Relaxed structures from a DFT study of a C vacancy near the interface of SiO2 on the polar faces of 4H-SiC

They can include metastable forms and reference structures, such as a clean host or a free molecule. Learned potentials proposed many of the starting structures, and made any amorphous part.

A periodic cell (C90H8O63Si120, charge +1, net moment 1 μB), relaxed in r2SCAN:
281
Lattice="11.0972 0 0 -0.4268 11.089 0 -0.8096 0.6209 25.9901" pbc="T T T"
C 4.06 4.642 0.495
C 4.933 1.642 0.643
C 3.171 7.634 0.617
C 7.961 1.048 0.73
C 0.972 5.309 0.719
C 6.159 6.871 0.69
C 8.278 9.034 0.696
C 10.851 0.121 0.755
C 1.887 2.391 0.753
C 10.014 3.059 0.777
C 7.034 3.899 0.769
C 9.185 6.076 0.808
C 0.185 8.298 0.796
C 5.304 9.825 0.778
C 2.318 10.569 0.751
Si 3.627 2.907 1.224
Si 2.755 5.862 1.158
Si 6.597 2.184 1.338
Si 5.738 5.138 1.28
Si 7.855 7.329 1.343
Si 4.878 8.093 1.321
Si 1.898 8.828 1.332
Si 7.035 10.329 1.26
Si 1.46 0.67 1.369
Si 0.606 3.587 1.373
Si 8.739 4.327 1.379
Si -0.223 6.595 1.426
Si 9.985 9.508 1.367
Si 4.034 11.051 1.353
Si 9.635 1.373 1.485
C 2.755 5.855 3.119
C 6.6 2.162 3.229
C 3.624 2.91 3.157
C 5.733 5.123 3.187
C 7.88 7.33 3.229
C 4.883 8.083 3.211
C 1.91 8.816 3.226
C 7.039 10.322 3.186
C 4.039 11.046 3.237
C 1.473 0.679 3.254
C 9.607 1.398 3.324
C 0.623 3.62 3.256
C 8.741 4.368 3.256
C -0.216 6.583 3.284
C 10.005 9.532 3.254
Si 6.177 0.44 3.85
Si 3.19 1.19 3.846
Si 5.315 3.399 3.831
Si 2.345 4.138 3.81
Si 7.443 5.605 3.845
Si 4.453 6.352 3.813
Si 1.503 7.084 3.843
Si 6.596 8.582 3.828
Si 0.216 1.906 3.911
Si 8.305 2.644 3.878
Si 10.451 4.856 3.882
Si 9.587 7.815 3.88
Si 3.612 9.317 3.856
Si 0.625 10.037 3.872
Si 8.732 10.761 3.889
C 6.18 0.432 5.75
C 5.322 3.396 5.738
C 2.35 4.141 5.728
C 7.45 5.609 5.743
C 4.462 6.358 5.726
C 1.502 7.089 5.747
C 6.597 8.579 5.735
C 3.193 1.187 5.755
C 0.212 1.909 5.793
C 8.309 2.646 5.764
C 10.453 4.864 5.767
C 9.592 7.82 5.769
C 3.616 9.318 5.758
C 0.631 10.042 5.774
C 8.733 10.767 5.777
Si 1.493 0.68 6.397
Si 9.59 1.409 6.378
Si 6.599 2.155 6.363
Si 3.62 2.91 6.371
Si 0.649 3.643 6.373
Si 8.738 4.376 6.364
Si 5.739 5.127 6.354
Si 2.771 5.859 6.376
Si -0.207 6.593 6.367
Si 7.872 7.34 6.358
Si 4.893 8.081 6.366
Si 1.917 8.813 6.386
Si 10.02 9.544 6.393
Si 7.023 10.291 6.388
Si 4.047 11.041 6.377
C 8.745 4.376 8.249
C 5.738 5.133 8.246
C 7.871 7.349 8.243
C 1.496 0.683 8.3
C 9.592 1.407 8.257
C 6.602 2.15 8.252
C 3.623 2.908 8.276
C 0.657 3.644 8.259
C 2.77 5.86 8.283
C -0.2 6.6 8.252
C 4.895 8.083 8.274
C 1.922 8.816 8.291
C 10.024 9.55 8.286
C 7.025 10.297 8.292
C 4.05 11.043 8.286
Si 10.052 3.123 8.847
Si 7.008 3.884 8.831
Si 9.174 6.133 8.828
Si 7.89 0.936 8.907
Si 4.901 1.684 8.903
Si 1.923 2.418 8.917
Si 4.046 4.629 8.913
Si 1.064 5.362 8.909
Si 6.173 6.853 8.894
Si 3.199 7.581 8.923
Si 0.212 8.318 8.906
Si 8.309 9.061 8.901
Si 5.319 9.803 8.915
Si 2.354 10.54 8.916
Si -0.651 11.28 8.905
C 10.065 3.109 10.715
C 7.004 3.883 10.688
C 9.173 6.141 10.683
C 7.896 0.941 10.829
C 4.913 1.71 10.83
C 1.926 2.421 10.832
C 4.051 4.63 10.83
C 1.062 5.355 10.826
C 6.168 6.859 10.804
C 3.202 7.579 10.841
C 0.214 8.315 10.807
C 8.309 9.061 10.803
C 2.365 10.542 10.842
C -0.65 11.286 10.805
C 5.321 9.807 10.852
Si 8.751 4.376 11.108
Si 1.489 0.687 11.404
Si 6.637 2.202 11.429
Si 5.781 5.116 11.4
Si -0.246 6.576 11.404
Si 7.889 7.316 11.398
Si 1.92 8.803 11.45
Si 10.026 9.556 11.402
Si 7.041 10.295 11.433
Si 4.077 11.09 11.42
Si 9.608 1.44 11.454
Si 3.619 2.924 11.485
Si 0.617 3.631 11.455
Si 2.771 5.851 11.465
Si 4.894 8.079 11.496
C 8.752 4.349 12.835
C 1.513 0.648 13.262
C 5.824 5.094 13.289
C -0.289 6.531 13.309
C 7.898 7.283 13.299
C 1.865 8.763 13.331
C 10.011 9.564 13.276
C 7.004 10.282 13.328
C 9.61 1.453 13.45
C 6.65 2.213 13.372
C 0.579 3.616 13.411
C 2.787 5.838 13.377
C 3.618 2.9 13.458
C 4.903 8.063 13.459
Si 7.649 5.447 13.817
Si 6.235 0.492 13.912
Si 3.184 1.131 13.944
Si 8.393 2.897 13.9
Si 10.208 4.796 13.863
Si 1.407 7.031 13.929
Si 9.595 7.817 13.863
Si 0.616 10.024 13.903
Si 0.262 1.871 14.014
Si 5.368 3.428 13.977
Si 4.545 6.283 13.963
Si 6.652 8.524 13.994
Si 8.738 10.787 13.952
Si 2.253 4.171 14.056
Si 3.478 9.079 14.236
C 8.736 4.414 15.165
H 1.254 7.067 15.379
O 5.894 0.414 15.488
O 9.543 7.954 15.493
O 0.679 10.193 15.545
O 3.021 0.952 15.566
O 5.523 3.604 15.608
O 4.74 6.117 15.592
O 6.988 8.566 15.618
O 8.721 10.52 15.578
O 0.507 1.651 15.666
O 1.991 4.402 15.671
O 3.214 8.672 15.789
Si 1.579 0.507 16.235
Si 8.489 9.005 16.155
H 8.718 4.449 16.251
Si 5.154 4.87 16.56
Si 6.125 0.664 17.092
H 10.407 1.772 17.105
Si 2.351 4.978 17.152
O 2.319 6.588 17.245
O 7.412 1.629 17.253
Si 2.98 8.063 17.281
O 3.855 4.464 17.433
O 4.836 1.42 17.717
O 6.234 5.259 17.684
O 8.756 8.945 17.718
O 5.913 10.283 17.753
O 1.296 11.447 17.826
O 9.978 1.48 17.919
O 4.452 8.01 17.927
O 1.998 8.988 18.163
Si 8.547 2.073 18.337
O 1.446 4.353 18.329
O 8.635 3.703 18.443
Si 5.529 8.971 18.646
O 8.93 6.425 18.654
Si 8.391 7.935 18.931
O 6.778 8.018 19.012
Si 1.464 10.281 18.982
Si 4.567 2.144 19.153
Si 5.88 4.975 19.286
O 3.01 2.504 19.356
O 5.511 3.408 19.4
Si 8.694 5.004 19.425
O 8.117 1.387 19.737
Si 1.861 3.57 19.703
O 0.026 10.06 19.663
H 4.823 5.84 19.797
O 4.885 9.493 20.016
O 7.245 5.17 20.133
O 2.518 10.61 20.184
O 5.023 1.07 20.256
O 0.532 2.839 20.268
O 9.062 8.524 20.263
O 9.838 4.773 20.532
Si 4.071 10.702 20.688
Si 10.061 9.668 20.819
O 2.383 4.596 20.873
Si 8.613 1.126 21.254
Si -0.54 3.529 21.289
O 9.184 10.937 21.303
O 9.453 2.441 21.709
O 1.039 6.675 21.744
O -0.232 9.017 22.064
O 7.3 0.907 22.188
Si 1.613 5.215 22.17
O 4.493 10.634 22.245
O 0.356 4.198 22.486
Si 0.197 7.629 22.749
Si 5.597 11.503 23.075
O 9.963 6.796 23.194
O 2.505 5.47 23.499
O 5.2 1.557 23.829
O 1.154 7.914 24.03
O 8.822 4.472 24.097
O 4.134 3.707 24.225
O 9.764 2.045 24.309
O 5.062 6.005 24.294
O 3.939 8.204 24.261
O 6.681 8.25 24.271
O 2.379 10.129 24.325
O 8.706 10.387 24.326
O 6.156 10.654 24.317
O -0.005 11.248 24.324
O 2.61 1.604 24.367
Si 9.587 5.885 24.468
Si 3.671 5.177 24.594
Si 4.07 2.212 24.749
Si 5.319 7.523 24.809
Si 2.442 8.573 24.755
Si 7.319 9.673 24.832
Si 1.494 11.333 24.896
Si 9.629 11.638 24.878
Si 8.794 3.132 25.039
O 7.443 2.148 25.321
O -0.094 5.671 25.28
O 8.554 6.781 25.35
H 0.995 3.023 25.648
H 6.255 4.506 25.664
H -0.644 8.873 25.69
H 4.461 10.457 25.675

A periodic cell (C90H8O63Si120, charge +2), relaxed in r2SCAN:
281
Lattice="11.0972 0 0 -0.4268 11.089 0 -0.8096 0.6209 25.9901" pbc="T T T"
C 4.06 4.649 0.495
C 4.931 1.649 0.64
C 3.171 7.641 0.617
C 7.96 1.055 0.727
C 0.971 5.317 0.716
C 6.158 6.878 0.69
C 8.278 9.041 0.695
C 2.317 10.575 0.748
C 10.85 0.127 0.752
C 1.885 2.397 0.75
C 10.012 3.066 0.775
C 7.032 3.905 0.768
C 9.184 6.082 0.806
C 0.184 8.305 0.794
C 5.303 9.831 0.776
Si 3.625 2.914 1.219
Si 2.754 5.869 1.153
Si 6.595 2.19 1.333
Si 5.737 5.145 1.278
Si 7.853 7.336 1.339
Si 4.877 8.099 1.318
Si 1.897 8.834 1.327
Si 7.034 10.336 1.254
Si 4.032 11.058 1.348
Si 1.458 0.676 1.364
Si 0.604 3.594 1.367
Si 8.738 4.332 1.375
Si -0.225 6.601 1.422
Si 9.984 9.515 1.363
Si 9.633 1.379 1.481
C 2.752 5.86 3.118
C 6.596 2.168 3.228
C 3.621 2.915 3.156
C 5.73 5.128 3.187
C 7.877 7.335 3.229
C 4.88 8.088 3.21
C 1.907 8.821 3.225
C 7.035 10.327 3.184
C 4.036 11.052 3.235
C 1.47 0.684 3.252
C 9.603 1.404 3.323
C 0.62 3.625 3.254
C 8.737 4.373 3.255
C -0.22 6.588 3.282
C 10.002 9.537 3.252
Si 6.174 0.445 3.843
Si 3.186 1.195 3.839
Si 5.312 3.404 3.826
Si 2.342 4.143 3.804
Si 7.44 5.611 3.84
Si 4.45 6.357 3.808
Si 1.499 7.088 3.836
Si 6.593 8.587 3.821
Si 3.608 9.322 3.848
Si 0.212 1.912 3.904
Si 8.301 2.649 3.873
Si 10.447 4.861 3.876
Si 9.583 7.82 3.874
Si 0.621 10.042 3.864
Si 8.728 10.767 3.883
C 6.174 0.436 5.749
C 5.317 3.4 5.739
C 2.346 4.144 5.728
C 7.446 5.613 5.743
C 4.457 6.362 5.726
C 1.496 7.091 5.744
C 6.593 8.583 5.734
C 3.187 1.191 5.755
C 0.205 1.914 5.79
C 8.302 2.65 5.764
C 10.447 4.868 5.766
C 9.587 7.824 5.768
C 3.61 9.321 5.756
C 0.625 10.046 5.771
C 8.727 10.772 5.776
Si 5.734 5.13 6.347
Si 1.485 0.686 6.386
Si 9.583 1.413 6.371
Si 6.592 2.158 6.358
Si 3.616 2.913 6.365
Si 0.643 3.647 6.366
Si 8.732 4.38 6.359
Si 2.766 5.863 6.367
Si -0.213 6.596 6.359
Si 7.868 7.345 6.351
Si 4.888 8.085 6.356
Si 1.91 8.816 6.373
Si 10.014 9.548 6.385
Si 7.018 10.295 6.38
Si 4.041 11.045 6.367
C 5.732 5.135 8.247
C -0.208 6.603 8.25
C 7.866 7.352 8.242
C 1.485 0.689 8.295
C 9.583 1.412 8.256
C 6.592 2.151 8.257
C 3.618 2.91 8.281
C 0.649 3.648 8.257
C 8.738 4.379 8.251
C 2.764 5.863 8.281
C 4.89 8.086 8.273
C 1.913 8.817 8.284
C 10.016 9.554 8.285
C 7.018 10.301 8.293
C 4.041 11.044 8.287
Si 10.045 3.127 8.842
Si 7.002 3.884 8.829
Si 9.167 6.135 8.822
Si 7.884 0.94 8.903
Si 4.893 1.683 8.9
Si 1.915 2.423 8.909
Si 4.04 4.633 8.905
Si 1.057 5.366 8.9
Si 6.169 6.853 8.884
Si 3.192 7.583 8.907
Si 0.202 8.32 8.895
Si 8.302 9.064 8.896
Si 5.313 9.806 8.901
Si 2.337 10.542 8.892
Si -0.661 11.285 8.896
C 10.058 3.114 10.715
C 6.994 3.877 10.693
C 9.165 6.143 10.683
C 7.889 0.945 10.833
C 1.917 2.427 10.83
C 4.045 4.633 10.829
C 1.056 5.361 10.825
C 6.166 6.858 10.802
C 3.197 7.583 10.835
C 0.203 8.317 10.804
C 8.299 9.066 10.806
C 2.336 10.543 10.822
C -0.662 11.291 10.801
C 4.898 1.697 10.861
C 5.311 9.811 10.859
Si 8.743 4.377 11.106
Si 1.47 0.698 11.392
Si 6.631 2.196 11.435
Si 0.609 3.639 11.449
Si 5.777 5.115 11.39
Si -0.255 6.578 11.393
Si 7.886 7.32 11.394
Si 1.908 8.807 11.416
Si 10.018 9.562 11.395
Si 7.036 10.304 11.433
Si 4.032 11.062 11.365
Si 9.602 1.447 11.451
Si 3.604 2.932 11.483
Si 2.764 5.855 11.453
Si 4.894 8.076 11.464
C 8.748 4.355 12.835
C 1.501 0.665 13.252
C 5.829 5.092 13.282
C -0.295 6.542 13.305
C 7.898 7.288 13.3
C 1.867 8.792 13.316
C 10.015 9.57 13.273
C 7.01 10.288 13.337
C 6.644 2.213 13.386
C 0.575 3.632 13.411
C 2.785 5.858 13.377
C 4.924 8.062 13.445
C 9.608 1.463 13.457
C 3.608 2.93 13.46
Si 7.651 5.452 13.821
Si 3.158 1.182 13.925
Si 8.397 2.908 13.909
Si 10.204 4.803 13.865
Si 1.388 7.028 13.926
Si 9.593 7.828 13.867
Si 0.605 10.051 13.905
Si 6.309 0.507 13.988
Si 0.259 1.888 14.014
Si 5.363 3.434 13.987
Si 4.556 6.259 13.96
Si 6.677 8.531 14.006
Si 8.753 10.794 13.959
Si 2.241 4.192 14.063
Si 3.461 8.88 14.181
C 8.736 4.425 15.171
H 1.259 7.123 15.375
O 5.925 0.399 15.537
O 3.046 0.891 15.533
O 9.545 7.962 15.495
O 0.669 10.2 15.544
O 5.52 3.621 15.613
O 4.763 6.139 15.585
O 6.992 8.575 15.626
O 8.727 10.526 15.581
O 0.546 1.674 15.658
O 1.982 4.446 15.672
O 3.268 8.79 15.761
Si 1.591 0.511 16.233
Si 8.496 9.014 16.17
H 8.719 4.461 16.256
Si 5.168 4.891 16.568
Si 6.156 0.692 17.141
H 10.452 1.854 17.149
Si 2.36 5.035 17.149
O 2.364 6.654 17.18
O 7.43 1.674 17.262
Si 3.018 8.125 17.272
O 3.857 4.505 17.424
O 4.847 1.438 17.729
O 6.248 5.281 17.686
O 8.76 8.957 17.729
O 5.971 10.321 17.802
O 1.306 11.474 17.821
O 9.994 1.5 17.92
O 4.496 8.066 17.884
O 2.031 9.041 18.14
O 1.458 4.44 18.338
Si 8.57 2.103 18.353
O 8.664 3.731 18.455
O 8.94 6.446 18.663
Si 5.554 9.003 18.67
O 6.787 8.036 19.039
Si 8.402 7.952 18.952
Si 1.47 10.314 18.988
Si 4.562 2.174 19.163
O 3.005 2.547 19.327
Si 5.891 5 19.294
O 5.51 3.436 19.398
Si 8.708 5.029 19.443
O 0.032 10.068 19.65
O 8.128 1.405 19.741
Si 1.868 3.62 19.702
H 4.833 5.874 19.79
O 4.859 9.51 20.015
O 7.253 5.19 20.14
O 0.534 2.888 20.247
O 2.513 10.64 20.193
O 5.01 1.099 20.266
O 9.072 8.546 20.277
O 9.844 4.809 20.556
Si 4.066 10.728 20.701
Si 10.076 9.689 20.827
O 2.402 4.625 20.878
Si 8.626 1.146 21.262
Si -0.528 3.556 21.295
O 9.204 10.962 21.303
O 9.467 2.464 21.705
O 1.041 6.692 21.744
O -0.214 9.037 22.065
O 7.312 0.922 22.189
Si 1.624 5.238 22.178
O 4.504 10.651 22.25
O 0.376 4.211 22.491
Si 0.198 7.643 22.753
Si 5.608 11.521 23.082
O 9.962 6.811 23.193
O 2.514 5.501 23.503
O 5.208 1.577 23.827
O 1.15 7.922 24.037
O 8.825 4.48 24.092
O 4.12 3.716 24.219
O 9.761 2.05 24.304
O 5.071 6.009 24.298
O 3.939 8.206 24.26
O 6.68 8.26 24.268
O 2.382 10.134 24.323
O 8.709 10.39 24.323
O 6.161 10.668 24.321
O -0.004 11.255 24.321
O 2.613 1.607 24.361
Si 9.586 5.895 24.464
Si 3.675 5.189 24.595
Si 4.069 2.221 24.745
Si 5.321 7.53 24.807
Si 2.443 8.579 24.754
Si 7.321 9.68 24.83
Si 1.495 11.337 24.892
Si 9.63 11.644 24.874
Si 8.794 3.14 25.034
O 7.442 2.156 25.319
O -0.096 5.679 25.278
O 8.551 6.787 25.349
H 0.995 3.029 25.645
H 6.254 4.514 25.663
H -0.646 8.879 25.688
H 4.459 10.462 25.673

A periodic cell (C90H8O63Si120, charge +2), relaxed in r2SCAN:
281
Lattice="11.0972 0 0 -0.4268 11.089 0 -0.8096 0.6209 25.9901" pbc="T T T"
C 4.053 4.648 0.492
C 4.921 1.649 0.641
C 3.164 7.64 0.612
C 10.842 0.127 0.749
C 7.952 1.054 0.724
C 1.878 2.397 0.749
C 0.965 5.315 0.713
C 6.152 6.877 0.687
C 8.272 9.039 0.694
C 2.309 10.574 0.746
C 10.005 3.065 0.771
C 7.026 3.904 0.765
C 9.177 6.081 0.804
C 0.177 8.303 0.791
C 5.295 9.83 0.775
Si 3.618 2.913 1.22
Si 2.747 5.868 1.151
Si 6.588 2.189 1.331
Si 5.731 5.144 1.276
Si 7.847 7.334 1.338
Si 4.87 8.099 1.316
Si 1.89 8.833 1.325
Si 7.027 10.334 1.252
Si 4.024 11.057 1.348
Si 1.451 0.676 1.362
Si 0.597 3.593 1.366
Si 8.731 4.331 1.373
Si -0.231 6.6 1.419
Si 9.977 9.514 1.361
Si 9.626 1.379 1.478
C 2.746 5.859 3.115
C 1.464 0.684 3.249
C 6.59 2.167 3.225
C 3.615 2.915 3.154
C 5.724 5.127 3.184
C 7.871 7.334 3.226
C 4.874 8.087 3.207
C 1.901 8.821 3.221
C 9.996 9.537 3.25
C 7.03 10.326 3.182
C 4.03 11.051 3.233
C 9.598 1.403 3.32
C 0.614 3.625 3.252
C 8.731 4.372 3.252
C -0.225 6.588 3.279
Si 6.168 0.445 3.841
Si 3.18 1.195 3.837
Si 5.306 3.404 3.824
Si 2.336 4.143 3.802
Si 7.434 5.61 3.838
Si 4.445 6.357 3.806
Si 1.493 7.088 3.833
Si 6.588 8.586 3.819
Si 3.603 9.322 3.846
Si 0.206 1.911 3.902
Si 8.295 2.649 3.872
Si 10.441 4.86 3.874
Si 9.578 7.819 3.872
Si 0.615 10.042 3.862
Si 8.722 10.766 3.881
C 6.17 0.436 5.746
C 5.313 3.4 5.736
C 2.341 4.144 5.725
C 7.441 5.613 5.74
C 4.453 6.361 5.723
C 1.492 7.091 5.741
C 6.588 8.583 5.731
C 3.183 1.191 5.752
C 0.2 1.914 5.787
C 8.298 2.65 5.762
C 10.442 4.867 5.763
C 9.583 7.824 5.764
C 3.606 9.321 5.753
C 0.62 10.046 5.768
C 8.723 10.772 5.773
Si 5.73 5.13 6.345
Si 7.863 7.344 6.349
Si 1.481 0.685 6.384
Si 9.579 1.413 6.369
Si 6.588 2.158 6.356
Si 3.612 2.913 6.363
Si 0.639 3.647 6.364
Si 8.728 4.38 6.357
Si 2.762 5.862 6.365
Si -0.218 6.596 6.356
Si 4.884 8.085 6.353
Si 1.906 8.815 6.371
Si 10.009 9.548 6.383
Si 7.014 10.295 6.377
Si 4.037 11.045 6.364
C 8.734 4.379 8.248
C 5.729 5.135 8.244
C -0.211 6.603 8.246
C 7.862 7.353 8.239
C 1.482 0.689 8.291
C 9.58 1.412 8.253
C 6.589 2.151 8.255
C 3.615 2.91 8.278
C 0.646 3.648 8.254
C 2.761 5.863 8.278
C 4.887 8.086 8.27
C 1.909 8.817 8.281
C 10.012 9.554 8.282
C 7.015 10.301 8.29
C 4.038 11.044 8.283
Si 10.041 3.127 8.839
Si 6.999 3.884 8.826
Si 9.164 6.135 8.819
Si 7.881 0.94 8.901
Si 4.89 1.683 8.898
Si 1.912 2.423 8.907
Si 4.037 4.633 8.903
Si 1.054 5.367 8.897
Si 6.166 6.853 8.881
Si 3.189 7.584 8.904
Si 0.199 8.321 8.892
Si 8.299 9.064 8.893
Si 5.311 9.806 8.897
Si 2.334 10.542 8.888
Si -0.664 11.285 8.894
C 10.055 3.115 10.711
C 6.992 3.877 10.69
C 9.163 6.143 10.679
C 7.887 0.945 10.83
C 1.915 2.428 10.827
C 4.043 4.633 10.827
C 1.054 5.363 10.819
C 6.164 6.858 10.798
C 3.194 7.585 10.831
C 0.201 8.319 10.801
C 8.297 9.066 10.803
C 2.335 10.543 10.818
C -0.663 11.292 10.798
C 4.896 1.697 10.859
C 5.311 9.811 10.854
Si 8.741 4.378 11.103
Si 1.47 0.698 11.39
Si 9.601 1.448 11.45
Si 6.629 2.197 11.433
Si 0.607 3.641 11.445
Si 5.775 5.115 11.388
Si 2.762 5.856 11.449
Si -0.257 6.579 11.39
Si 7.884 7.321 11.39
Si 1.905 8.809 11.414
Si 10.016 9.564 11.393
Si 7.035 10.305 11.43
Si 4.032 11.06 11.359
Si 3.601 2.931 11.483
Si 4.893 8.076 11.46
C 8.746 4.356 12.832
C 1.501 0.667 13.246
C 5.827 5.093 13.28
C -0.295 6.545 13.3
C 7.897 7.289 13.295
C 1.865 8.797 13.314
C 10.014 9.572 13.271
C 7.01 10.289 13.333
C 6.642 2.214 13.383
C 0.574 3.638 13.4
C 2.785 5.861 13.372
C 4.923 8.064 13.439
C 9.608 1.465 13.451
C 3.606 2.93 13.461
Si 7.65 5.453 13.819
Si 3.146 1.186 13.939
Si 8.399 2.909 13.908
Si 10.203 4.804 13.861
Si 1.388 7.033 13.921
Si 9.592 7.829 13.862
Si 0.602 10.058 13.907
Si 6.308 0.507 13.984
Si 0.259 1.896 14.013
Si 5.363 3.435 13.985
Si 4.554 6.262 13.955
Si 6.676 8.532 14
Si 8.753 10.798 13.958
Si 2.238 4.195 14.055
Si 3.463 8.895 14.171
C 8.736 4.426 15.167
H 1.258 7.128 15.37
O 5.942 0.405 15.539
O 3.04 0.886 15.544
O 9.543 7.96 15.491
O 0.655 10.213 15.546
O 0.564 1.703 15.633
O 5.523 3.623 15.613
O 4.766 6.143 15.582
O 6.988 8.571 15.621
O 8.722 10.522 15.579
O 1.985 4.457 15.663
O 3.275 8.8 15.753
Si 1.561 0.536 16.23
Si 8.493 9.011 16.163
H 8.726 4.456 16.253
Si 5.171 4.896 16.564
Si 6.195 0.686 17.138
Si 2.363 5.048 17.134
O 7.51 1.62 17.249
O 2.363 6.666 17.173
Si 3.019 8.137 17.259
O 3.858 4.516 17.422
O 4.907 1.461 17.736
O 6.25 5.278 17.687
O 8.754 8.949 17.723
O 5.984 10.313 17.8
O 1.274 11.494 17.828
O 4.49 8.072 17.885
O 10.009 1.47 17.978
O 2.027 9.056 18.122
O 1.462 4.455 18.328
Si 8.577 2.086 18.388
H -0.333 1.767 18.499
O 8.676 3.714 18.472
O 8.939 6.434 18.652
Si 5.556 9.001 18.669
Si 8.399 7.94 18.941
O 6.784 8.028 19.041
Si 1.465 10.319 18.978
Si 4.574 2.183 19.164
O 3.007 2.547 19.301
Si 5.89 5.016 19.296
O 5.496 3.458 19.423
Si 8.707 5.025 19.443
O 0.026 10.081 19.649
Si 1.881 3.631 19.679
O 8.037 1.442 19.776
H 4.839 5.901 19.786
O 4.863 9.52 20.011
O 7.255 5.196 20.141
O 0.524 2.886 20.191
O 2.509 10.641 20.184
O 4.994 1.11 20.278
O 9.079 8.524 20.265
O 9.843 4.805 20.559
Si 4.061 10.731 20.7
Si 10.065 9.681 20.816
O 2.402 4.617 20.87
Si 8.596 1.141 21.267
Si -0.527 3.546 21.279
O 9.171 10.951 21.265
O 9.486 2.438 21.686
O 1.03 6.681 21.738
O -0.225 9.034 22.058
O 7.306 0.921 22.222
Si 1.624 5.232 22.171
O 4.496 10.647 22.249
O 0.391 4.181 22.469
Si 0.192 7.639 22.746
Si 5.592 11.513 23.095
O 9.957 6.806 23.188
O 2.508 5.494 23.497
O 5.191 1.567 23.836
O 1.149 7.921 24.025
O 8.822 4.476 24.086
O 4.115 3.713 24.217
O 9.753 2.049 24.298
O 5.063 6.008 24.294
O 3.934 8.207 24.256
O 6.676 8.255 24.265
O 2.374 10.135 24.32
O 8.696 10.392 24.317
O 6.143 10.656 24.331
O -0.014 11.25 24.318
O 2.598 1.609 24.361
Si 9.579 5.893 24.462
Si 3.669 5.186 24.594
Si 4.055 2.22 24.749
Si 5.315 7.528 24.805
Si 2.437 8.579 24.75
Si 7.313 9.675 24.831
Si 1.485 11.336 24.891
Si 9.62 11.643 24.872
Si 8.787 3.137 25.031
O 7.436 2.153 25.315
O -0.102 5.679 25.273
O 8.543 6.784 25.346
H 0.988 3.03 25.643
H 6.247 4.513 25.659
H -0.652 8.879 25.685
H 4.449 10.462 25.673
